Relaxed structures from a DFT study of Ti on In's site at the I1 stacking fault on (0001) in InN (P63mc)

They can include metastable forms and reference structures, such as a clean host or a free molecule. Learned potentials proposed many of the starting structures, and made any amorphous part.

A guest at one site (In107N108Ti, charge +1), relaxed in r2SCAN:
216
Lattice="10.6427 -6.1446 0 0 12.2892 0 -1.7738 1.0241 25.7689" pbc="T T T"
N 5.321 -3.07 2.15
N 8.871 -3.074 2.15
N 3.547 0.015 2.121
N 1.787 3.064 2.121
N 5.307 3.064 2.121
N 8.866 3.071 2.15
N 0.002 6.143 2.15
N 7.092 6.143 2.15
N 1.774 9.22 2.15
N -0.001 0 2.151
N 7.095 0 2.151
N 3.547 6.145 2.151
In 7.095 -4.097 2.85
In 1.777 -1.02 2.843
In 5.318 -1.02 2.843
In 0.005 2.049 2.843
In 7.09 2.049 2.843
In 1.775 5.115 2.843
In 5.319 5.115 2.843
In 0 8.193 2.85
In 8.87 -1.025 2.851
In 3.547 2.048 2.862
In 8.867 5.12 2.851
In 3.547 8.194 2.851
N 7.095 -4.097 5.015
N 1.777 -1.022 5.009
N 5.318 -1.022 5.009
N 8.868 -1.024 5.016
N 0.003 2.05 5.009
N 3.548 2.048 5.02
N 7.091 2.05 5.009
N 1.774 5.116 5.009
N 5.321 5.116 5.009
N 8.869 5.121 5.016
N 0 8.193 5.015
N 3.547 8.192 5.016
In 5.321 -3.071 5.712
In 8.87 -3.073 5.712
In 0.001 0.001 5.71
In 3.547 -0.002 5.72
In 7.093 0.001 5.71
In 1.773 3.073 5.719
In 5.322 3.073 5.72
In 8.867 3.071 5.712
In 0.001 6.144 5.712
In 3.547 6.142 5.71
In 7.094 6.144 5.712
In 1.774 9.218 5.712
N 5.321 -3.072 7.88
N 8.869 -3.073 7.88
N 0 0 7.879
N 3.547 -0.001 7.885
N 7.094 0 7.879
N 1.774 3.072 7.885
N 5.321 3.072 7.885
N 8.868 3.071 7.88
N 0 6.144 7.88
N 3.548 6.144 7.879
N 7.094 6.144 7.88
N 1.773 9.218 7.88
In 7.095 -4.097 8.576
In 5.323 -1.025 8.579
In 8.869 -1.024 8.576
In -0.001 2.047 8.578
In 3.547 2.048 8.58
In 7.096 2.047 8.579
In 1.774 5.121 8.578
In 5.321 5.121 8.579
In 8.868 5.12 8.576
In 0 8.193 8.576
In 3.547 8.193 8.576
In 1.773 11.264 8.579
N 1.773 -1.025 10.75
N 5.323 -1.025 10.749
N 8.868 -1.024 10.747
N 0 2.048 10.748
N 3.548 2.048 10.75
N 7.096 2.047 10.749
N 1.774 5.121 10.748
N 5.321 5.121 10.75
N 8.868 5.12 10.747
N 0 8.194 10.747
N 3.547 8.193 10.747
N 7.094 8.192 10.747
In 5.321 -3.073 11.444
In 8.868 -3.073 11.441
In 3.548 -0.001 11.443
In 7.096 -0.001 11.446
In 1.773 3.072 11.442
In 5.322 3.072 11.443
In 8.869 3.072 11.444
In 0 6.145 11.441
In 3.547 6.145 11.443
In 7.095 6.144 11.445
In 1.774 9.216 11.445
In -0.001 12.289 11.443
N 5.321 -3.073 13.624
N 8.868 -3.074 13.621
N 3.549 -0.001 13.622
N 7.095 0 13.627
N 1.773 3.072 13.622
N 5.322 3.071 13.622
N 8.869 3.072 13.624
N 0 6.145 13.621
N 3.547 6.145 13.622
N 7.095 6.144 13.627
N 1.774 9.216 13.627
N -0.002 12.289 13.622
In 8.87 -5.12 14.32
In 7.096 -2.05 14.318
In 3.548 -2.047 14.318
In 1.773 1.022 14.312
In 5.32 1.024 14.321
In 8.87 1.024 14.318
In -0.002 4.097 14.312
In 3.548 4.097 14.312
In 7.094 4.095 14.318
In 1.773 7.167 14.32
In 5.319 7.168 14.318
In -0.001 10.242 14.318
N 8.871 -5.119 16.499
N 7.098 -2.052 16.495
N 3.548 -2.045 16.495
N 1.773 1.022 16.487
N 5.318 1.025 16.499
N 8.873 1.023 16.495
N -0.002 4.097 16.487
N 3.548 4.097 16.487
N 7.092 4.093 16.495
N 1.773 7.165 16.499
N 5.317 7.167 16.495
N -0.002 10.244 16.495
In 5.321 -3.073 17.177
In 8.873 -3.07 17.183
In 0.004 0.003 17.183
In 3.543 0.002 17.183
In 7.096 -0.001 17.172
In 1.773 3.072 17.158
In 5.316 3.074 17.183
In 8.869 3.072 17.177
In 0 6.139 17.183
In 3.547 6.139 17.183
In 7.094 6.144 17.172
In 1.773 9.217 17.172
N 7.095 -0.001 19.347
N 1.773 3.072 19.33
N 7.094 6.144 19.347
N 1.773 9.217 19.347
N 5.321 -3.073 19.355
N 8.883 -3.066 19.368
N 0.013 0.009 19.368
N 3.534 0.009 19.368
N 5.306 3.078 19.368
N 8.869 3.072 19.355
N 0.002 6.128 19.368
N 3.545 6.128 19.368
In 3.545 -2.046 20.033
In 7.098 -2.048 20.033
In 1.773 1.047 20.047
In 5.324 1.022 20.03
In 8.869 1.021 20.033
In 0.02 4.084 20.047
In 3.527 4.084 20.047
In 7.092 4.097 20.033
In 1.773 7.172 20.03
In 5.32 7.165 20.033
In 8.865 7.166 20.03
In 0.002 10.243 20.033
N 7.121 -2.057 22.207
N 3.542 -2.022 22.207
N 5.324 1.022 22.2
N 8.889 1.006 22.207
N 7.069 4.087 22.207
N 5.3 7.15 22.207
N 1.773 7.172 22.2
N 8.865 7.166 22.2
N 0.005 10.268 22.207
N 1.773 1.213 22.272
N 0.163 4.002 22.272
N 3.384 4.002 22.272
In 5.321 -3.073 22.89
In 8.891 -3.086 22.897
In -0.001 0.026 22.897
In 3.548 0.026 22.897
In 7.101 -0.004 22.897
Ti 1.773 3.072 22.902
In 5.299 3.058 22.897
In 8.868 3.072 22.89
In 0.022 6.132 22.897
In 3.524 6.132 22.897
In 7.089 6.141 22.897
In 1.773 9.223 22.897
N 1.773 3.072 24.85
N 5.321 -3.073 25.055
N 8.876 -3.074 25.055
N 0.002 0.007 25.055
N 3.545 0.007 25.055
N 7.096 -0.001 25.06
N 5.314 3.07 25.055
N 8.869 3.072 25.055
N 0.004 6.139 25.055
N 3.542 6.139 25.055
N 7.093 6.143 25.06
N 1.773 9.218 25.06
In 1.773 1.029 25.73
In 0.004 4.093 25.73
In 3.543 4.093 25.73
In 3.548 -2.047 25.755
In 7.096 -2.05 25.755
In 5.325 1.021 25.759
In 7.093 4.095 25.755
In -1.773 7.168 25.755
In 1.773 7.173 25.759
In 5.319 7.168 25.755
In 8.864 7.166 25.759
In -0.001 10.242 25.755

A guest at one site (In107N108Ti, charge +1), relaxed in r2SCAN:
216
Lattice="10.6427 -6.1446 0 0 12.2892 0 -1.7738 1.0241 25.7689" pbc="T T T"
N 0 0 1.942
N 8.871 -3.079 2.148
N 3.54 0.001 2.147
N 7.095 0 2.147
N 1.771 3.065 2.148
N 8.873 3.078 2.147
N 3.547 6.144 2.147
N 7.102 6.146 2.148
N 1.769 9.222 2.147
N 5.319 -3.072 2.152
N 5.323 3.073 2.152
N 0 6.143 2.152
In 1.769 -1.022 2.822
In 5.32 -1.023 2.847
In 8.868 -1.026 2.847
In 0 2.043 2.822
In 7.097 2.049 2.847
In 1.774 5.119 2.847
In 5.322 5.121 2.847
In 8.873 5.123 2.822
In 3.546 8.193 2.847
In 7.09 -4.094 2.852
In 3.552 2.051 2.852
In 0 8.187 2.852
N 7.095 -4.096 5.012
N 1.76 -1.016 4.982
N 5.319 -1.023 5.011
N 8.869 -1.027 5.011
N 0 2.032 4.982
N 3.548 2.048 5.012
N 7.097 2.05 5.011
N 1.773 5.117 5.011
N 5.324 5.122 5.011
N 8.882 5.128 4.982
N 0 8.192 5.012
N 3.545 8.194 5.011
In 5.32 -3.072 5.712
In 8.872 -3.076 5.704
In 0 0 5.723
In 3.542 -0.001 5.704
In 7.095 0 5.711
In 1.77 3.068 5.704
In 5.322 3.073 5.712
In 8.87 3.077 5.704
In 0 6.143 5.712
In 3.547 6.144 5.711
In 7.1 6.143 5.704
In 1.772 9.222 5.704
N 5.322 -3.073 7.877
N 8.872 -3.075 7.87
N 0 0 7.881
N 3.544 -0.002 7.87
N 7.095 0 7.876
N 1.77 3.07 7.87
N 5.321 3.072 7.877
N 8.869 3.076 7.87
N 0 6.145 7.877
N 3.547 6.144 7.876
N 7.099 6.142 7.87
N 1.773 9.221 7.87
In 7.097 -4.098 8.571
In 1.775 -1.025 8.581
In 5.32 -1.023 8.573
In 8.869 -1.026 8.573
In 0 2.049 8.581
In 3.546 2.047 8.572
In 7.096 2.049 8.573
In 1.774 5.119 8.573
In 5.322 5.121 8.573
In 8.868 5.12 8.581
In 0 8.195 8.572
In 3.546 8.193 8.573
N 7.095 -4.097 10.74
N 1.774 -1.024 10.747
N 5.321 -1.023 10.741
N 8.869 -1.025 10.741
N 0 2.048 10.746
N 3.547 2.047 10.74
N 7.096 2.049 10.741
N 1.774 5.119 10.741
N 5.322 5.121 10.741
N 8.869 5.12 10.746
N 0 8.193 10.74
N 3.546 8.193 10.741
In 5.321 -3.072 11.439
In 8.868 -3.072 11.443
In 0 0 11.445
In 3.548 0 11.444
In 7.095 0 11.44
In 1.775 3.072 11.443
In 5.321 3.072 11.44
In 8.869 3.071 11.443
In 0 6.145 11.44
In 3.547 6.144 11.44
In 7.094 6.145 11.443
In 1.774 9.216 11.444
N 5.32 -3.072 13.616
N 8.868 -3.072 13.619
N 0 -0.001 13.621
N 3.548 -0.001 13.62
N 7.095 0 13.618
N 1.775 3.072 13.619
N 5.32 3.072 13.617
N 8.869 3.071 13.619
N -0.001 6.145 13.617
N 3.547 6.144 13.618
N 7.094 6.144 13.619
N 1.774 9.216 13.62
In 8.868 -5.121 14.316
In 3.548 -2.049 14.319
In 7.093 -2.048 14.315
In 1.774 1.024 14.317
In 5.322 1.024 14.317
In 8.869 1.023 14.319
In 0 4.096 14.315
In 3.548 4.096 14.319
In 7.095 4.095 14.315
In 1.773 7.168 14.317
In 5.32 7.169 14.315
In -0.001 10.239 14.317
N 8.868 -5.121 16.49
N 3.547 -2.049 16.494
N 7.093 -2.049 16.488
N 1.774 1.025 16.49
N 5.321 1.024 16.491
N 8.868 1.024 16.494
N 0.001 4.096 16.488
N 3.547 4.096 16.494
N 7.095 4.095 16.488
N 1.773 7.168 16.491
N 5.32 7.17 16.488
N -0.001 10.239 16.49
In 5.322 -3.073 17.181
In 8.868 -3.071 17.173
In 0.001 -0.001 17.173
In 3.546 0.001 17.179
In 7.094 -0.002 17.179
In 1.772 3.072 17.181
In 5.323 3.072 17.179
In 8.868 3.073 17.181
In 0 6.143 17.179
In 3.548 6.146 17.179
In 7.093 6.143 17.173
In 1.772 9.216 17.179
N 8.868 -3.071 19.348
N 0.001 -0.001 19.348
N 7.093 6.144 19.348
N 5.324 -3.074 19.36
N 3.544 0.003 19.356
N 7.094 -0.004 19.356
N 1.771 3.07 19.36
N 5.325 3.073 19.356
N 8.868 3.075 19.36
N 0.001 6.14 19.356
N 3.55 6.147 19.356
N 1.769 9.218 19.356
In 8.868 -5.121 20.019
In 7.099 -2.052 20.044
In 3.546 -2.048 20.033
In 1.768 1.021 20.043
In 5.321 1.024 20.038
In 8.868 1.023 20.033
In -0.005 4.093 20.044
In 3.548 4.096 20.033
In 7.095 4.101 20.044
In 1.773 7.168 20.038
In 5.326 7.166 20.044
In -0.001 10.246 20.043
N 8.868 -5.121 22.191
N 7.107 -2.058 22.229
N 3.547 -2.048 22.208
N 1.758 1.017 22.229
N 5.321 1.024 22.216
N 8.868 1.023 22.208
N -0.013 4.086 22.229
N 3.547 4.096 22.208
N 7.096 4.112 22.229
N 1.773 7.168 22.216
N 5.336 7.162 22.229
N -0.002 10.256 22.229
In 5.318 -3.071 22.891
In 8.868 -3.096 22.908
In -0.021 0.012 22.907
In 3.544 -0.001 22.894
In 7.097 -0.003 22.894
In 1.777 3.074 22.891
In 5.322 3.075 22.894
In 8.869 3.068 22.891
In -0.002 6.142 22.894
In 3.55 6.144 22.894
In 7.115 6.156 22.908
In 1.772 9.219 22.894
N 8.869 -3.261 25.133
N 5.317 -3.07 25.061
N 3.521 0.009 25.068
N 7.1 -0.027 25.068
N -0.164 0.094 25.133
N 1.777 3.074 25.061
N 5.342 3.09 25.068
N 8.869 3.068 25.061
N -0.006 6.117 25.068
N 3.573 6.153 25.068
N 7.258 6.239 25.133
N 1.753 9.235 25.068
In 7.094 -2.074 25.758
In 3.541 -2.045 25.758
Ti -1.774 1.024 25.762
In 1.751 1.038 25.758
In 5.321 1.024 25.751
In 8.869 1.017 25.758
In 0 4.07 25.758
In 3.553 4.1 25.758
In 7.118 4.108 25.758
In 1.773 7.168 25.751
In 5.343 7.182 25.758
In -0.023 10.253 25.758
